Relaxed surfaces of Zr3Os2Hg2 (I4/mmm)

Miller indices refer to the conventional cell with roughly a = 3.2 Å, c = 26.2 Å. A slab's termination, or an adsorbate's site, needn't be the most stable one. Unless it was free, the lattice is the bulk crystal's, which may come from another functional.

A (001) slab (2 Hg, 2 Os and 3 Zr atoms), relaxed in r2SCAN:
7
Lattice="3.2086 0 0 0 3.2086 0 0 0 26.043" pbc="T T F"
Hg 0 0 7.581
Zr 1.604 1.604 9.685
Os 0 0 11.341
Zr 1.604 1.604 13.021
Os 0 0 14.702
Zr 1.604 1.604 16.358
Hg 0 0 18.462

A (001) slab with H added as an adsorbate (1 H, 8 Hg, 8 Os and 12 Zr atoms), relaxed in r2SCAN with the first 20 atoms held:
29
Lattice="6.4171 0 0 0 6.4171 0 0 0 26.043" pbc="T T F"
Hg 0 0 6.331
Hg 3.209 0 6.331
Hg 0 3.209 6.331
Hg 3.209 3.209 6.331
Zr 1.604 1.604 8.435
Zr 4.813 1.604 8.435
Zr 1.604 4.813 8.435
Zr 4.813 4.813 8.435
Os 0 0 10.091
Os 3.209 0 10.091
Os 0 3.209 10.091
Os 3.209 3.209 10.091
Zr 1.604 1.604 11.771
Zr 4.813 1.604 11.771
Zr 1.604 4.813 11.771
Zr 4.813 4.813 11.771
Os 0 0 13.452
Os 3.209 0 13.452
Os 0 3.209 13.452
Os 3.209 3.209 13.452
Zr 1.604 1.602 15.052
Zr 1.604 4.815 15.052
Zr 4.813 1.552 15.161
Zr 4.813 4.865 15.161
Hg 0.005 3.209 17.201
Hg 3.204 3.209 17.201
Hg 0.033 0 17.346
Hg 3.176 0 17.346
H 1.604 0 18.496

A (001) slab with H added as an adsorbate (1 H, 8 Hg, 8 Os and 12 Zr atoms), relaxed in r2SCAN with the first 20 atoms held:
29
Lattice="6.4171 0 0 0 6.4171 0 0 0 26.043" pbc="T T F"
Hg 0 0 6.331
Hg 3.209 0 6.331
Hg 0 3.209 6.331
Hg 3.209 3.209 6.331
Zr 1.604 1.604 8.435
Zr 4.813 1.604 8.435
Zr 1.604 4.813 8.435
Zr 4.813 4.813 8.435
Os 0 0 10.091
Os 3.209 0 10.091
Os 0 3.209 10.091
Os 3.209 3.209 10.091
Zr 1.604 1.604 11.771
Zr 4.813 1.604 11.771
Zr 1.604 4.813 11.771
Zr 4.813 4.813 11.771
Os 0 0 13.452
Os 3.209 0 13.452
Os 0 3.209 13.452
Os 3.209 3.209 13.452
Zr 1.575 1.577 15.108
Zr 4.841 1.578 15.109
Zr 1.579 4.839 15.106
Zr 4.841 4.842 15.107
Hg 3.207 0.001 17.24
Hg 0 3.213 17.24
Hg 3.207 3.21 17.209
Hg 6.41 0.01 17.559
H 0.02 6.402 19.26

A (001) slab with H added as an adsorbate (1 H, 8 Hg, 8 Os and 12 Zr atoms), relaxed in r2SCAN with the first 20 atoms held:
29
Lattice="6.4171 0 0 0 6.4171 0 0 0 26.043" pbc="T T F"
Hg 0 0 6.331
Hg 3.209 0 6.331
Hg 0 3.209 6.331
Hg 3.209 3.209 6.331
Zr 1.604 1.604 8.435
Zr 4.813 1.604 8.435
Zr 1.604 4.813 8.435
Zr 4.813 4.813 8.435
Os 0 0 10.091
Os 3.209 0 10.091
Os 0 3.209 10.091
Os 3.209 3.209 10.091
Zr 1.604 1.604 11.771
Zr 4.813 1.604 11.771
Zr 1.604 4.813 11.771
Zr 4.813 4.813 11.771
Os 0 0 13.452
Os 3.209 0 13.452
Os 0 3.209 13.452
Os 3.209 3.209 13.452
Zr 4.763 1.604 15.067
Zr 1.631 4.813 15.069
Zr 4.842 4.813 15.114
Zr 1.574 1.604 15.197
Hg 3.264 3.235 17.2
Hg 6.362 3.298 17.183
Hg 6.362 6.328 17.183
Hg 3.264 6.391 17.2
H 1.058 1.604 17.414
